Relaxed crystal structures

Y2Cd6O9 (P-31m), relaxed in r2SCAN:
{"group": "P-31m", "cell": {"a": 5.813, "c": 8.086}, "sites": [["Y", "2c", "1/3", "2/3", 0], ["Cd", "6k", 0.675, 0, 0.3332], ["O", "6k", 0.3658, 0, 0.1653], ["O", "1b", 0, 0, 0.5], ["O", "2d", "1/3", "2/3", 0.5]]}

Y4Zr3O12 (R3), relaxed in r2SCAN:
{"group": "R3", "cell": {"a": 9.796, "c": 8.959}, "sites": [["Y", "3a", 0, 0, 0], ["Zr", "9b", 0.1232, 0.4069, 0.0085], ["Y", "9b", 0.878, 0.5873, 0.9776], ["O", "9b", 0.216, 0.0266, 0.1085], ["O", "9b", 0.7766, 0.9538, 0.8907], ["O", "9b", 0.1398, 0.4387, 0.2616], ["O", "9b", 0.8327, 0.5318, 0.7131]]}

Y2ZrO5 (I-4m2), relaxed in r2SCAN:
{"group": "I-4m2", "cell": {"a": 3.721, "c": 15.872}, "sites": [["Zr", "2a", 0, 0, 0], ["Y", "4e", 0, 0, 0.3433], ["O", "2c", 0, 0.5, 0.25], ["O", "4f", 0, 0.5, 0.0644], ["O", "4f", 0, 0.5, 0.9034]]}

Y4Zr3O12 (P1), relaxed in r2SCAN:
{"group": "P1", "cell": {"a": 6.345, "b": 6.531, "c": 6.391, "alpha": 100.22, "beta": 99.83, "gamma": 99.6}, "sites": [["Y", "1a", 0, 0, 0], ["Zr", "1a", 0.1477, 0.3213, 0.5966], ["Zr", "1a", 0.6089, 0.1343, 0.2911], ["Y", "1a", 0.3013, 0.6053, 0.1313], ["Zr", "1a", 0.8534, 0.6732, 0.3984], ["Y", "1a", 0.3938, 0.8618, 0.6931], ["Y", "1a", 0.6989, 0.3915, 0.8622], ["O", "1a", 0.3319, 0.9412, 0.0864], ["O", "1a", 0.074, 0.3154, 0.897], ["O", "1a", 0.9354, 0.105, 0.3331], ["O", "1a", 0.6714, 0.0735, 0.9438], ["O", "1a", 0.9235, 0.6783, 0.0955], ["O", "1a", 0.0438, 0.8837, 0.6653], ["O", "1a", 0.4192, 0.5651, 0.8114], ["O", "1a", 0.821, 0.4227, 0.5608], ["O", "1a", 0.5921, 0.8273, 0.414], ["O", "1a", 0.5758, 0.4167, 0.1913], ["O", "1a", 0.1742, 0.5621, 0.4267], ["O", "1a", 0.4135, 0.1758, 0.5529]]}

Ca7Y2O10 (P-1), relaxed in r2SCAN:
{"group": "P-1", "cell": {"a": 5.852, "b": 5.894, "c": 8.958, "alpha": 77.34, "beta": 70.39, "gamma": 98.95}, "sites": [["Y", "2i", 0.4023, 0.7101, 0.0995], ["Ca", "2i", 0.8064, 0.4015, 0.1954], ["Ca", "2i", 0.1873, 0.0991, 0.2993], ["Ca", "2i", 0.6093, 0.8055, 0.3926], ["Ca", "1g", 0, 0.5, 0.5], ["O", "2i", 0.2272, 0.3875, 0.0497], ["O", "2i", 0.5654, 0.0507, 0.1503], ["O", "2i", 0.0123, 0.7318, 0.2604], ["O", "2i", 0.4081, 0.4629, 0.3415], ["O", "2i", 0.7942, 0.1452, 0.4482]]}
